Relaxed structures: P63/mmc Zr(0001) on Pm-3n V3Ge(111)

4 cells of Zr(0001) on 1 of V3Ge(111), with [2-1-10] along [10-1]; the film is strained by +3.3% and +3.3% in the plane and −2.2% along its normal. The learned potential PET-MAD placed the film on the substrate, for up to three pairs of terminations. DFT then relaxed up to 6 Å on each side of the interface, with the rest of the substrate held and the rest of the film rigid, and the same atoms of each slab alone.

The interface (Ge9V27Zr20), relaxed in r2SCAN+rVV10:
56
Lattice="6.6889 0 0 -3.3445 5.7928 0 0 0 38.4" pbc="T T F"
Ge 3.335 5.79 7.621
V 4.091 0.483 8.298
V 1.71 1.997 8.296
V 4.218 3.307 8.296
Ge -0.004 3.861 8.965
V 1.689 0.102 9.532
V 5.751 1.415 9.533
V 2.582 4.275 9.533
Ge 3.341 1.931 10.33
V 0.837 2.383 10.925
V -1.704 3.874 10.928
V 0.858 5.33 10.926
Ge 6.686 0 11.594
V 2.495 0.468 12.296
V 5.034 1.928 12.293
V 2.502 3.397 12.295
Ge 0 3.862 12.951
V 5.017 0 13.633
V 0.836 1.448 13.633
V -2.508 4.345 13.633
Ge 3.345 1.932 14.314
V -0.86 2.386 14.983
V 1.71 3.859 14.985
V -0.848 5.346 14.985
Ge 0.001 0 15.657
V 4.201 0.518 16.384
V 1.69 1.896 16.385
V 4.141 3.381 16.388
Ge 0 3.862 16.876
V -0.777 1.443 17.752
V 2.482 4.4 17.753
V -1.704 5.748 17.754
Ge 3.345 1.931 18.464
V 0.904 2.639 18.93
V -1.511 3.692 18.929
V 0.611 5.254 18.93
Zr 1.778 0.709 20.655
Zr 5.184 1.188 20.659
Zr 3.069 3.899 20.657
Zr -0.003 3.862 21.2
Zr 0 0.003 23.246
Zr 3.42 0.082 23.347
Zr 1.701 2.789 23.346
Zr 4.907 2.922 23.347
Zr 1.666 0.966 25.797
Zr 5.01 0.966 25.797
Zr -0.007 3.862 25.797
Zr 3.338 3.862 25.797
Zr 3.341 0.003 28.368
Zr 6.685 0.003 28.368
Zr 1.669 2.899 28.368
Zr 5.013 2.899 28.368
Zr 1.66 0.961 30.746
Zr 5.005 0.961 30.746
Zr -0.012 3.858 30.746
Zr 3.332 3.858 30.746

The strained slab of P63/mmc Zr(0001) alone (Zr20), relaxed in r2SCAN+rVV10:
20
Lattice="6.6889 0 0 -3.3445 5.7928 0 0 0 23.04" pbc="T T F"
Zr 1.661 0.963 6.603
Zr 5.01 0.962 6.604
Zr -0.008 3.856 6.603
Zr 3.336 3.859 6.605
Zr 1.674 2.889 8.958
Zr 5.018 2.889 8.958
Zr 0 5.785 8.956
Zr 3.346 5.786 8.958
Zr 1.673 0.955 11.522
Zr 5.017 0.955 11.522
Zr 0.001 3.851 11.522
Zr 3.345 3.851 11.522
Zr 1.676 2.888 14.093
Zr 5.021 2.888 14.093
Zr 0.004 5.785 14.093
Zr 3.348 5.785 14.093
Zr 1.667 0.951 16.471
Zr 5.012 0.951 16.471
Zr -0.005 3.847 16.471
Zr 3.34 3.847 16.471

The interface (Ge9V27Zr20), relaxed in r2SCAN+rVV10:
56
Lattice="6.6889 0 0 -3.3445 5.7928 0 0 0 35.84" pbc="T T F"
V 4.018 0.544 6.549
V 4.191 3.204 6.549
V 1.8 2.017 6.55
Ge -0.006 3.858 7.051
V 1.689 0.103 7.704
V 5.749 1.416 7.706
V 2.584 4.271 7.704
Ge 3.341 1.928 8.605
V 0.805 2.376 9.063
V -1.694 3.905 9.062
V 0.881 5.302 9.061
Ge 3.342 5.792 9.78
V 2.49 0.45 10.49
V 5.051 1.931 10.486
V 2.49 3.409 10.488
Ge -0.001 3.861 11.115
V 5.017 0 11.805
V 0.836 1.448 11.805
V -2.508 4.345 11.805
Ge 3.345 1.931 12.498
V -0.854 2.412 13.173
V 1.683 3.849 13.17
V -0.828 5.324 13.171
Ge -3.343 5.792 13.839
V 4.182 0.493 14.585
V 1.677 1.923 14.584
V 4.17 3.376 14.586
Ge 0 3.862 15.153
V -0.86 1.507 15.838
V 2.467 4.294 15.843
V -1.606 5.787 15.844
Ge 3.346 1.931 16.772
V 0.792 2.491 17.222
V -1.583 3.862 17.224
V 0.791 5.234 17.224
Ge 0.001 0.002 17.595
Zr 1.923 0.763 19.261
Zr 5.072 1.28 19.265
Zr 3.051 3.75 19.263
Zr 0 3.861 19.518
Zr 0.085 1.893 21.895
Zr 3.348 1.932 21.869
Zr -1.74 4.772 21.895
Zr 1.669 4.915 21.893
Zr 1.684 0.959 24.362
Zr 5.028 0.959 24.362
Zr 0.011 3.856 24.362
Zr 3.356 3.856 24.362
Zr 0.015 1.923 26.933
Zr 3.36 1.923 26.933
Zr -1.657 4.82 26.933
Zr 1.687 4.82 26.933
Zr 1.677 0.962 29.311
Zr 5.021 0.962 29.311
Zr 0.005 3.858 29.311
Zr 3.349 3.858 29.311
